Relaxed structures: P63/mmc Mo2GaC(0001) on Fm-3m Cu(100)

5 cells of Mo2GaC(0001) on 6 of Cu(100), with [1-100] along [011]; the film is strained by −0.6% and −4.3% in the plane and +3.5% along its normal. The learned potential PET-MAD placed the film on the substrate, for up to three pairs of terminations. DFT then relaxed up to 6 Å on each side of the interface, with the rest of the substrate held and the rest of the film rigid, and the same atoms of each slab alone.

The interface (10 C, 42 Cu, 10 Ga and 20 Mo atoms), relaxed in r2SCAN+rVV10:
82
Lattice="-5.0479 0 0 -2.5239 -7.5718 0 0 0 38.4" pbc="T T F"
Cu -5.048 -5.049 7.214
Cu -2.524 -5.049 7.214
Cu -5.048 -2.525 7.214
Cu -2.524 -2.525 7.214
Cu -5.048 -0.001 7.214
Cu -2.524 -0.001 7.214
Cu -6.311 -6.311 8.932
Cu -3.787 -6.311 8.932
Cu -3.787 -3.787 8.932
Cu -1.263 -3.787 8.932
Cu -3.787 -1.263 8.932
Cu -1.263 -1.263 8.932
Cu -5.047 -7.571 10.71
Cu -2.523 -7.571 10.71
Cu -5.047 -5.047 10.71
Cu -2.523 -5.047 10.71
Cu -5.047 -2.523 10.71
Cu -2.523 -2.523 10.71
Cu -6.31 -6.31 12.464
Cu -3.786 -6.31 12.464
Cu -3.786 -3.786 12.464
Cu -1.262 -3.786 12.464
Cu -3.786 -1.262 12.464
Cu -1.262 -1.262 12.464
Cu -5.047 -7.569 14.246
Cu -2.523 -5.051 14.248
Cu -2.519 -2.525 14.244
Cu -5.056 -5.047 14.252
Cu -5.06 -2.522 14.253
Cu -0.007 0 14.253
Cu -6.316 -6.3 16.028
Cu -3.793 -6.318 16.027
Cu -3.786 -3.789 15.998
Cu -3.783 -1.258 15.999
Cu -1.278 -1.267 16.049
Cu -1.279 -3.781 16.05
Cu -5.08 -7.538 17.814
Cu -2.56 -5.079 17.809
Cu -5.032 -5.013 17.795
Cu -5.017 -2.526 17.777
Cu -2.586 -2.522 17.819
Cu -5.034 -0.037 17.788
Mo -3.743 -6.991 19.972
Mo -6.276 -5.573 19.976
Mo -3.747 -3.985 19.952
Mo -1.224 -2.496 19.991
Mo -3.752 -1.013 19.952
C -5.459 -4.03 21.141
C -0.413 -0.977 21.142
C -5.452 -7.062 21.158
C -2.931 -5.511 21.165
C -2.929 -2.498 21.173
Mo -7.138 -7.057 22.393
Mo -4.616 -5.534 22.395
Mo -2.089 -4.021 22.38
Mo -4.617 -2.511 22.401
Mo -2.091 -0.989 22.382
Ga -3.802 -7.045 24.513
Ga -6.326 -5.53 24.513
Ga -3.802 -4.016 24.513
Ga -1.278 -2.502 24.513
Ga -3.802 -0.987 24.513
Mo -7.154 -7.044 26.65
Mo -4.63 -5.53 26.65
Mo -2.107 -4.016 26.65
Mo -4.63 -2.501 26.65
Mo -2.107 -0.987 26.65
C -5.45 -7.044 27.89
C -2.926 -5.53 27.89
C -5.45 -4.015 27.89
C -2.926 -2.501 27.89
C -0.402 -0.987 27.89
Mo -3.738 -7.043 29.108
Mo -6.262 -5.528 29.108
Mo -3.738 -4.014 29.108
Mo -1.214 -2.5 29.108
Mo -3.738 -0.985 29.108
Ga -7.119 -7.043 31.23
Ga -4.595 -5.528 31.23
Ga -2.071 -4.014 31.23
Ga -4.595 -2.499 31.23
Ga -2.071 -0.985 31.23

The strained slab of P63/mmc Mo2GaC(0001) alone (10 C, 10 Ga and 20 Mo atoms), relaxed in r2SCAN+rVV10:
40
Lattice="-5.0479 0 0 -2.5239 -7.5718 0 0 0 25.6" pbc="T T F"
Mo -3.796 -7.041 7.202
Mo -6.32 -5.527 7.202
Mo -3.796 -4.013 7.202
Mo -1.272 -2.498 7.202
Mo -3.796 -0.984 7.202
C -5.497 -7.05 8.359
C -2.973 -5.536 8.359
C -5.497 -4.022 8.359
C -2.973 -2.507 8.359
C -0.449 -0.993 8.359
Mo -7.185 -7.059 9.61
Mo -4.661 -5.544 9.61
Mo -2.137 -4.03 9.61
Mo -4.661 -2.515 9.61
Mo -2.137 -1.001 9.61
Ga -3.844 -7.048 11.731
Ga -6.368 -5.534 11.731
Ga -3.844 -4.019 11.731
Ga -1.32 -2.505 11.731
Ga -3.844 -0.991 11.731
Mo -7.197 -7.047 13.868
Mo -4.673 -5.533 13.868
Mo -2.149 -4.019 13.868
Mo -4.673 -2.505 13.868
Mo -2.149 -0.99 13.868
C -5.492 -7.047 15.108
C -2.969 -5.533 15.108
C -5.492 -4.018 15.108
C -2.968 -2.504 15.108
C -0.445 -0.99 15.108
Mo -3.781 -7.046 16.326
Mo -6.305 -5.532 16.326
Mo -3.781 -4.017 16.326
Mo -1.257 -2.503 16.326
Mo -3.781 -0.988 16.326
Ga -7.162 -7.046 18.449
Ga -4.638 -5.531 18.449
Ga -2.114 -4.017 18.449
Ga -4.638 -2.503 18.449
Ga -2.114 -0.988 18.449

The interface (10 C, 42 Cu, 10 Ga and 20 Mo atoms), relaxed in r2SCAN+rVV10:
82
Lattice="-5.0479 0 0 -2.5239 -7.5718 0 0 0 38.4" pbc="T T F"
Cu -5.048 -5.049 7.284
Cu -2.524 -5.049 7.284
Cu -5.048 -2.525 7.284
Cu -2.524 -2.525 7.284
Cu -5.048 -0.001 7.284
Cu -2.524 -0.001 7.284
Cu -6.311 -6.311 9.002
Cu -3.787 -6.311 9.002
Cu -3.787 -3.787 9.002
Cu -1.263 -3.787 9.002
Cu -3.787 -1.263 9.002
Cu -1.263 -1.263 9.002
Cu -5.047 -7.571 10.78
Cu -2.523 -7.571 10.78
Cu -5.047 -5.047 10.78
Cu -2.523 -5.047 10.78
Cu -5.047 -2.523 10.78
Cu -2.523 -2.523 10.78
Cu -6.31 -6.31 12.534
Cu -3.786 -6.31 12.534
Cu -3.786 -3.786 12.534
Cu -1.262 -3.786 12.534
Cu -3.786 -1.262 12.534
Cu -1.262 -1.262 12.534
Cu -5.046 -7.571 14.308
Cu -2.52 -5.053 14.311
Cu -5.048 -5.04 14.316
Cu -5.048 -2.52 14.326
Cu -2.52 -2.527 14.306
Cu -5.046 -0.005 14.322
Cu -6.3 -6.325 16.081
Cu -3.788 -6.293 16.078
Cu -3.765 -3.775 16.088
Cu -1.274 -3.797 16.085
Cu -3.76 -1.268 16.092
Cu -1.282 -1.257 16.085
Cu -5.046 -5 17.849
Cu -5.065 -2.512 17.83
Cu -5.054 -0.033 17.832
Cu -5.029 -7.524 17.917
Cu -2.506 -5.106 17.896
Cu -2.502 -2.539 17.94
Ga -6.397 -4.056 19.84
Ga -1.331 -1.125 19.829
Ga -6.449 -7.078 19.905
Ga -3.909 -5.711 19.883
Ga -3.926 -2.617 19.939
Mo -4.758 -7.157 22.017
Mo -2.236 -5.621 22.023
Mo -4.766 -4.125 22.033
Mo -2.229 -2.601 22.015
Mo -4.766 -1.085 22.037
C -3.068 -7.139 23.237
C -5.593 -5.642 23.237
C -3.068 -4.113 23.238
C -5.591 -2.606 23.24
C -3.068 -1.094 23.239
Mo -6.429 -7.147 24.457
Mo -3.907 -5.635 24.456
Mo -1.382 -4.119 24.461
Mo -3.905 -2.605 24.455
Mo -1.383 -1.089 24.462
Ga -4.716 -7.147 26.59
Ga -2.192 -5.633 26.59
Ga -4.716 -4.118 26.59
Ga -2.192 -2.604 26.59
Ga -4.716 -1.089 26.59
Mo -6.42 -7.143 28.711
Mo -3.896 -5.628 28.711
Mo -1.372 -4.114 28.711
Mo -3.896 -2.599 28.711
Mo -1.372 -1.085 28.711
C -3.063 -7.14 29.975
C -5.587 -5.626 29.975
C -3.063 -4.111 29.975
C -5.587 -2.597 29.975
C -3.063 -1.083 29.975
Mo -4.75 -7.143 31.169
Mo -2.226 -5.629 31.169
Mo -4.75 -4.114 31.169
Mo -2.226 -2.6 31.169
Mo -4.75 -1.085 31.169

The strained slab of P63/mmc Mo2GaC(0001) alone (10 C, 10 Ga and 20 Mo atoms), relaxed in r2SCAN+rVV10:
40
Lattice="-5.0479 0 0 -2.5239 -7.5718 0 0 0 25.6" pbc="T T F"
Ga -1.412 -4.114 7.14
Ga -6.454 -7.164 7.152
Ga -3.892 -5.645 7.193
Ga -3.908 -2.619 7.194
Ga -1.389 -1.081 7.197
Mo -4.75 -7.153 9.368
Mo -2.224 -5.642 9.374
Mo -4.753 -4.13 9.363
Mo -2.225 -2.611 9.376
Mo -4.751 -1.105 9.376
C -3.055 -7.156 10.593
C -5.574 -5.64 10.595
C -3.055 -4.13 10.591
C -5.575 -2.614 10.595
C -3.051 -1.099 10.595
Mo -6.407 -7.155 11.819
Mo -3.883 -5.64 11.823
Mo -6.408 -4.126 11.819
Mo -3.883 -2.616 11.822
Mo -1.359 -1.097 11.823
Ga -4.695 -7.156 13.951
Ga -2.171 -5.642 13.951
Ga -4.695 -4.127 13.951
Ga -2.171 -2.613 13.951
Ga -4.695 -1.098 13.951
Mo -6.4 -7.152 16.073
Mo -3.876 -5.637 16.073
Mo -6.4 -4.123 16.073
Mo -3.876 -2.609 16.073
Mo -1.352 -1.094 16.073
C -3.042 -7.149 17.336
C -5.566 -5.635 17.336
C -3.042 -4.121 17.336
C -5.566 -2.606 17.336
C -3.042 -1.092 17.336
Mo -4.73 -7.152 18.53
Mo -2.206 -5.638 18.53
Mo -4.73 -4.123 18.53
Mo -2.206 -2.609 18.53
Mo -4.73 -1.095 18.53
